Relaxed structures: Fm-3m Al(100) on P212121 BeO2H2(001)

5 cells of Al(100) on 2 of BeO2H2(001), with [031] along [110]; the film is strained by +2.6% and −0.4% in the plane and −1.1% along its normal. The learned potential PET-MAD placed the film on the substrate, for up to three pairs of terminations. DFT then relaxed up to 6 Å on each side of the interface, with the rest of the substrate held and the rest of the film rigid, and the same atoms of each slab alone.

The interface (Al30Be20H40O40), relaxed in r2SCAN+rVV10:
130
Lattice="4.4319 4.5644 0 -4.4319 4.5644 0 0 0 43.2" pbc="T T F"
H -0.778 2.675 7.155
H -0.778 7.24 7.155
O -0.562 1.785 7.442
O -0.562 6.35 7.442
Be -1.663 5.698 8.24
Be 2.769 5.698 8.24
H 0.731 1.938 8.279
H 0.731 6.503 8.279
O -1.461 4.243 8.712
O 2.971 4.243 8.712
O 1.567 1.91 8.849
O 1.567 6.474 8.849
H -0.526 4.068 8.922
H 3.905 4.068 8.922
Be -2.363 3.239 9.626
Be 2.069 3.239 9.626
H -3.447 5.046 10.017
H 0.985 5.046 10.017
O -3.608 4.101 10.181
O 0.824 4.101 10.181
O -1.399 2.744 10.852
O -1.399 7.308 10.852
H -1.199 1.801 11
H -1.199 6.365 11
Be -0.16 3.645 11.398
Be -0.16 8.21 11.398
H 1.632 2.614 12.005
H 1.632 7.178 12.005
O -0.74 4.977 12.113
O 3.692 4.977 12.113
O 0.74 2.695 12.404
O 0.74 7.259 12.404
H -1.632 4.896 12.511
H 2.8 4.896 12.511
Be 0.158 1.366 13.116
Be 0.158 5.93 13.116
H -3.24 4.073 13.509
H 1.192 4.073 13.509
O -3.037 5.019 13.66
O 1.395 5.019 13.66
O -0.821 1.827 14.335
O -0.821 6.392 14.335
H -1.024 2.773 14.487
H -1.024 7.338 14.487
Be -2.058 5.481 14.879
Be 2.374 5.481 14.879
H 0.584 1.95 15.484
H 0.584 6.515 15.484
O -1.476 4.152 15.591
O 2.955 4.152 15.591
O 1.476 1.87 15.883
O 1.476 6.434 15.883
H -0.584 4.232 15.99
H 3.848 4.232 15.99
Be -2.374 3.199 16.595
Be 2.058 3.199 16.595
H -3.408 5.056 16.987
H 1.024 5.056 16.987
O -3.611 4.11 17.139
O 0.821 4.11 17.139
O -1.395 2.737 17.814
O -1.395 7.301 17.814
H -1.192 1.791 17.965
H -1.192 6.355 17.965
Be -0.158 3.648 18.358
Be -0.158 8.212 18.358
H 1.632 2.614 18.963
H 1.632 7.178 18.963
O -0.74 4.977 19.07
O 3.692 4.977 19.07
O 0.74 2.695 19.361
O 0.74 7.259 19.361
H -1.632 4.896 19.469
H 2.8 4.896 19.469
Be 0.164 1.37 20.08
Be 0.151 5.93 20.067
H -3.245 4.075 20.514
H 1.206 4.091 20.46
O 1.394 5.039 20.596
O -3.044 5.017 20.669
O -0.831 1.869 21.27
O -0.818 6.361 21.312
H -1.014 7.311 21.434
H -0.982 2.809 21.458
Be 2.373 5.545 21.789
Be -2.085 5.507 21.896
H 0.551 6.51 22.405
H 0.513 1.91 22.539
O 2.938 4.175 22.459
O 1.456 2.018 22.76
O -1.564 4.205 22.755
O 1.466 6.517 22.764
H 3.764 4.256 23.019
Be 1.863 3.398 23.303
H -0.793 4.386 23.324
Be -2.606 3.275 23.593
H 1.167 5.261 23.871
O -3.924 4.074 24.05
O 1.02 4.342 24.208
H -3.641 4.995 24.244
Al -0.174 8.17 25.932
Al -1.862 2.676 26.122
Al 1.535 4.442 26.065
Al -1.177 5.569 26.172
Al 0.687 1.796 26.337
Al 0.69 6.36 28.014
Al -0.211 3.678 28.09
Al -2.894 4.469 28.068
Al 3.31 5.408 28.08
Al 2.478 2.73 28.152
Al 0.673 1.793 30.036
Al -1.971 2.687 30.057
Al 1.56 4.552 30.061
Al -1.109 5.454 30.057
Al -0.19 8.17 30.069
Al 2.452 2.706 32.028
Al -0.208 3.619 32.028
Al -2.867 4.531 32.028
Al 3.338 5.444 32.028
Al 0.679 6.357 32.028
Al 0.678 1.795 34.022
Al -1.981 2.708 34.022
Al 1.565 4.533 34.022
Al -1.094 5.446 34.022
Al -0.208 8.185 34.022
Al 2.45 2.705 36.035
Al -0.209 3.618 36.035
Al -2.868 4.531 36.035
Al 3.336 5.444 36.035
Al 0.677 6.357 36.035

The strained slab of Fm-3m Al(100) alone (Al30), relaxed in r2SCAN+rVV10:
30
Lattice="4.4319 4.5644 0 -4.4319 4.5644 0 0 0 23.04" pbc="T T F"
Al 0.706 1.826 6.573
Al -1.954 2.739 6.573
Al 1.592 4.565 6.573
Al -1.067 5.478 6.573
Al -0.181 8.216 6.573
Al 2.479 2.739 8.561
Al -0.18 3.652 8.561
Al -2.84 4.565 8.561
Al 3.365 5.478 8.561
Al 0.706 6.391 8.561
Al 0.706 1.826 10.547
Al -1.953 2.739 10.547
Al 1.592 4.565 10.547
Al -1.067 5.478 10.547
Al -0.18 8.216 10.547
Al 2.479 2.739 12.522
Al -0.18 3.652 12.522
Al -2.84 4.565 12.522
Al 3.365 5.478 12.522
Al 0.706 6.39 12.522
Al 0.705 1.828 14.517
Al -1.954 2.741 14.517
Al 1.592 4.566 14.517
Al -1.067 5.479 14.517
Al -0.181 8.218 14.517
Al 2.477 2.738 16.53
Al -0.182 3.651 16.53
Al -2.841 4.564 16.53
Al 3.364 5.477 16.53
Al 0.704 6.39 16.53

The interface (Al30Be20H40O40), relaxed in r2SCAN+rVV10:
130
Lattice="4.4319 4.5644 0 -4.4319 4.5644 0 0 0 43.2" pbc="T T F"
H 0.676 1.941 6.932
H 0.676 6.505 6.932
O 1.456 1.761 7.459
O 1.456 6.325 7.459
H -3.327 4.983 8.247
H 1.105 4.983 8.247
Be -2.541 2.905 8.335
Be 1.891 2.905 8.335
O -3.444 4.099 8.695
O 0.988 4.099 8.695
O -1.291 2.715 9.244
O -1.291 7.279 9.244
H -1.019 1.787 9.369
H -1.019 6.351 9.369
Be -0.088 3.678 9.805
Be -0.088 8.243 9.805
O -0.699 4.972 10.544
O 3.733 4.972 10.544
H 1.667 2.579 10.582
H 1.667 7.144 10.582
O 0.749 2.691 10.871
H -1.611 4.883 10.873
H 2.821 4.883 10.873
O 0.749 7.255 10.871
Be 0.156 1.354 11.575
Be 0.156 5.918 11.575
H -3.24 4.073 11.966
H 1.192 4.073 11.966
O -3.037 5.019 12.118
O 1.395 5.019 12.118
O -0.821 1.827 12.793
O -0.821 6.392 12.793
H -1.024 2.773 12.945
H -1.024 7.338 12.945
Be -2.058 5.481 13.337
Be 2.374 5.481 13.337
H 0.584 1.95 13.942
H 0.584 6.515 13.942
O -1.476 4.152 14.049
O 2.955 4.152 14.049
O 1.476 1.87 14.341
O 1.476 6.434 14.341
H -0.584 4.232 14.448
H 3.848 4.232 14.448
Be -2.374 3.199 15.053
Be 2.058 3.199 15.053
H -3.408 5.056 15.445
H 1.024 5.056 15.445
O -3.611 4.11 15.597
O 0.821 4.11 15.597
O -1.395 2.737 16.272
O -1.395 7.301 16.272
H -1.192 1.791 16.423
H -1.192 6.355 16.423
Be -0.158 3.648 16.816
Be -0.158 8.212 16.816
H 1.632 2.614 17.421
H 1.632 7.178 17.421
O -0.74 4.977 17.528
O 3.692 4.977 17.528
O 0.74 2.695 17.819
O 0.74 7.259 17.819
H -1.632 4.896 17.927
H 2.8 4.896 17.927
Be 0.158 1.366 18.532
Be 0.158 5.93 18.532
H -3.24 4.073 18.924
H 1.192 4.073 18.924
O -3.037 5.019 19.075
O 1.395 5.019 19.075
O -0.821 1.827 19.751
O -0.821 6.392 19.751
H -0.999 2.773 19.899
H -1.006 7.337 19.885
Be -2.06 5.494 20.296
Be 2.365 5.507 20.292
H 0.579 1.953 20.999
O -1.442 4.171 21.035
O 2.975 4.174 20.977
H 0.615 6.548 21.109
O 1.498 1.869 21.307
H -0.54 4.33 21.345
H 3.887 4.308 21.271
O 1.544 6.436 21.373
Be 2.203 3.12 22.008
Be -2.217 3.162 22.105
H 1.208 5.003 22.551
H -3.219 5.051 22.642
O -3.401 4.104 22.775
O 1.11 4.066 22.819
O -1.003 7.107 22.871
O -1.063 2.657 23.125
H -1.076 6.268 23.39
Be -0.204 8.221 23.598
H -1.22 1.868 23.669
Be -0.087 3.702 23.83
H 2.381 4.406 24.136
O -0.837 5.025 24.364
O 3.289 4.575 24.467
H -1.756 4.739 24.576
Al -0.399 5.791 26.178
Al 3.203 3.991 26.309
Al 0.532 2.932 26.358
Al 2.129 6.838 26.407
Al -3.087 4.882 26.576
Al 1.363 4.89 28.23
Al -0.463 1.249 28.323
Al -1.235 4.009 28.302
Al -2.155 6.736 28.326
Al 0.465 7.617 28.4
Al 0.499 3.062 30.287
Al 3.118 3.998 30.288
Al -3.067 4.902 30.276
Al -0.385 5.788 30.295
Al 2.246 6.734 30.292
Al -0.405 1.246 32.257
Al -1.291 3.984 32.257
Al 1.368 4.897 32.257
Al -2.178 6.723 32.257
Al 0.481 7.636 32.257
Al 0.482 3.073 34.252
Al 3.141 3.986 34.252
Al -3.064 4.899 34.252
Al -0.405 5.812 34.252
Al 2.255 6.725 34.252
Al -0.404 1.245 36.265
Al -1.29 3.984 36.265
Al 1.369 4.897 36.265
Al -2.176 6.722 36.265
Al 0.483 7.635 36.265
